Relaxed structures: P-3m1 SrMg2N2(0001) on F-43m BeSe(111)A

4 cells of SrMg2N2(0001) on 4 of BeSe(111)A, with [2-1-10] along [10-1]; the film is strained by +1.2% and +1.2% in the plane and −0.5% along its normal. The learned potential PET-MAD placed the film on the substrate, for up to three pairs of terminations. DFT then relaxed up to 6 Å on each side of the interface, with the rest of the substrate held and the rest of the film rigid, and the same atoms of each slab alone.

The interface (32 Be, 24 Mg, 24 N, 32 Se and 12 Sr atoms), relaxed in r2SCAN+rVV10:
124
Lattice="7.291 0 0 3.6455 6.3142 0 0 0 53.76" pbc="T T F"
Be 1.827 3.153 6.727
Se 5.47 1.049 6.791
Se 1.827 1.054 6.825
Se 3.643 4.205 6.826
Se 7.3 4.203 6.825
Be 3.772 2.031 7.695
Be 7.172 2.031 7.691
Be 9.114 5.4 7.695
Be 5.473 5.257 7.765
Se 3.65 2.103 9.924
Se 7.291 2.102 9.921
Se 5.47 5.261 9.941
Se 9.116 5.264 9.925
Be 3.667 0.012 10.666
Be 7.273 0.012 10.666
Be 5.471 3.134 10.666
Be 1.823 3.156 10.659
Se 0 0 12.89
Se 3.646 0 12.89
Se 1.823 3.157 12.89
Se 5.468 3.157 12.89
Be 1.823 1.052 13.634
Be 5.468 1.052 13.634
Be 3.646 4.209 13.634
Be 7.291 4.209 13.634
Se 1.823 1.052 15.866
Se 5.468 1.052 15.866
Se 3.646 4.209 15.866
Se 7.291 4.209 15.866
Be 3.646 2.105 16.61
Be 7.291 2.105 16.61
Be 5.468 5.262 16.61
Be 9.114 5.262 16.61
Se 3.646 2.105 18.843
Se 7.291 2.105 18.843
Se 5.468 5.262 18.843
Se 9.114 5.262 18.843
Be 0 0 19.587
Be 3.646 0 19.587
Be 1.823 3.157 19.587
Be 5.468 3.157 19.587
Se 0 0 21.819
Se 3.646 0 21.819
Se 1.823 3.157 21.819
Se 5.468 3.157 21.819
Be 1.823 1.052 22.563
Be 5.468 1.052 22.563
Be 3.646 4.209 22.563
Be 7.291 4.209 22.563
Se 1.817 1.05 24.787
Se 5.472 1.049 24.787
Se 3.644 4.214 24.787
Se 7.29 4.209 24.788
Be 3.645 2.104 25.483
Be 7.29 2.107 25.528
Be 5.47 5.26 25.528
Be 9.11 5.26 25.528
Se 3.643 2.104 27.705
Se 7.289 2.103 27.754
Se 5.465 5.261 27.754
Se 9.112 5.261 27.754
Be 3.643 0.005 28.617
Be 1.825 3.153 28.618
Be 5.461 3.153 28.618
Mg 1.555 0.898 29.698
Mg 5.73 0.898 29.697
Mg 3.643 4.514 29.698
Mg 7.288 4.209 29.812
N 5.47 3.159 30.271
N 9.106 3.16 30.271
N 7.288 6.308 30.271
N 10.933 6.313 30.756
Sr 3.641 2.104 31.906
Sr 7.286 2.1 32.2
Sr 5.459 5.265 32.203
Sr 9.114 5.264 32.201
N 1.82 1.054 33.896
N 5.461 1.054 33.895
N 3.641 4.207 33.896
N 7.286 4.21 33.908
Mg 3.641 0.033 34.458
Mg 7.286 0.001 34.459
Mg 1.846 3.141 34.458
Mg 5.435 3.141 34.458
Mg 1.818 1.053 36.101
Mg 5.463 1.053 36.101
Mg 3.64 4.21 36.101
Mg 7.286 4.21 36.101
N 3.64 0 36.662
N 7.286 0 36.662
N 5.463 3.157 36.662
N 9.109 3.157 36.662
Sr 3.64 2.105 38.431
Sr 7.286 2.105 38.431
Sr 5.463 5.262 38.431
Sr 9.109 5.262 38.431
N 1.818 1.053 40.199
N 5.463 1.053 40.199
N 3.641 4.21 40.199
N 7.286 4.21 40.199
Mg 3.641 0 40.76
Mg 7.286 0 40.76
Mg 5.463 3.157 40.76
Mg 9.109 3.157 40.76
Mg 1.818 1.053 42.401
Mg 5.463 1.053 42.401
Mg 3.64 4.21 42.401
Mg 7.286 4.21 42.401
N 3.643 0 42.95
N 7.288 0 42.95
N 5.465 3.157 42.95
N 9.111 3.157 42.95
Sr 3.649 2.111 44.728
Sr 7.295 2.111 44.728
Sr 5.472 5.268 44.728
Sr 9.117 5.268 44.728
N 1.817 1.052 46.489
N 5.463 1.052 46.489
N 3.64 4.209 46.489
N 7.286 4.209 46.489
Mg 3.64 0.001 47.065
Mg 7.285 0.001 47.065
Mg 5.463 3.158 47.065
Mg 9.108 3.158 47.065

The strained slab of P-3m1 SrMg2N2(0001) alone (24 Mg, 24 N and 12 Sr atoms), relaxed in r2SCAN+rVV10:
60
Lattice="7.291 0 0 3.6455 6.3142 0 0 0 30.72" pbc="T T F"
Mg 1.816 1.053 6.73
Mg 5.461 1.053 6.73
Mg 3.638 4.21 6.73
Mg 7.284 4.21 6.73
N 3.638 0 7.313
N 7.284 0.001 7.313
N 5.461 3.158 7.313
N 9.107 3.158 7.313
Sr 3.638 2.106 9.061
Sr 7.284 2.105 9.061
Sr 5.462 5.262 9.061
Sr 9.107 5.263 9.06
N 1.816 1.054 10.827
N 5.461 1.054 10.827
N 3.638 4.211 10.827
N 7.284 4.211 10.827
Mg 3.638 0.001 11.387
Mg 7.284 0.001 11.387
Mg 5.461 3.158 11.387
Mg 9.106 3.159 11.387
Mg 1.815 1.054 13.03
Mg 5.461 1.054 13.03
Mg 3.638 4.211 13.03
Mg 7.284 4.211 13.03
N 3.638 0.002 13.591
N 7.284 0.002 13.591
N 5.461 3.159 13.591
N 9.106 3.159 13.591
Sr 3.638 2.107 15.359
Sr 7.284 2.107 15.359
Sr 5.461 5.263 15.359
Sr 9.106 5.263 15.359
N 1.816 1.054 17.128
N 5.461 1.054 17.128
N 3.638 4.211 17.128
N 7.284 4.211 17.128
Mg 3.638 0.002 17.689
Mg 7.284 0.002 17.689
Mg 5.461 3.159 17.689
Mg 9.107 3.159 17.689
Mg 1.815 1.054 19.329
Mg 5.461 1.054 19.329
Mg 3.638 4.211 19.329
Mg 7.284 4.211 19.329
N 3.64 0.002 19.878
N 7.286 0.002 19.878
N 5.463 3.159 19.878
N 9.109 3.159 19.878
Sr 3.647 2.112 21.656
Sr 7.292 2.112 21.656
Sr 5.47 5.27 21.656
Sr 9.115 5.27 21.656
N 1.815 1.054 23.417
N 5.461 1.054 23.417
N 3.638 4.211 23.417
N 7.283 4.211 23.417
Mg 3.638 0.003 23.993
Mg 7.283 0.003 23.993
Mg 5.46 3.16 23.993
Mg 9.106 3.16 23.993
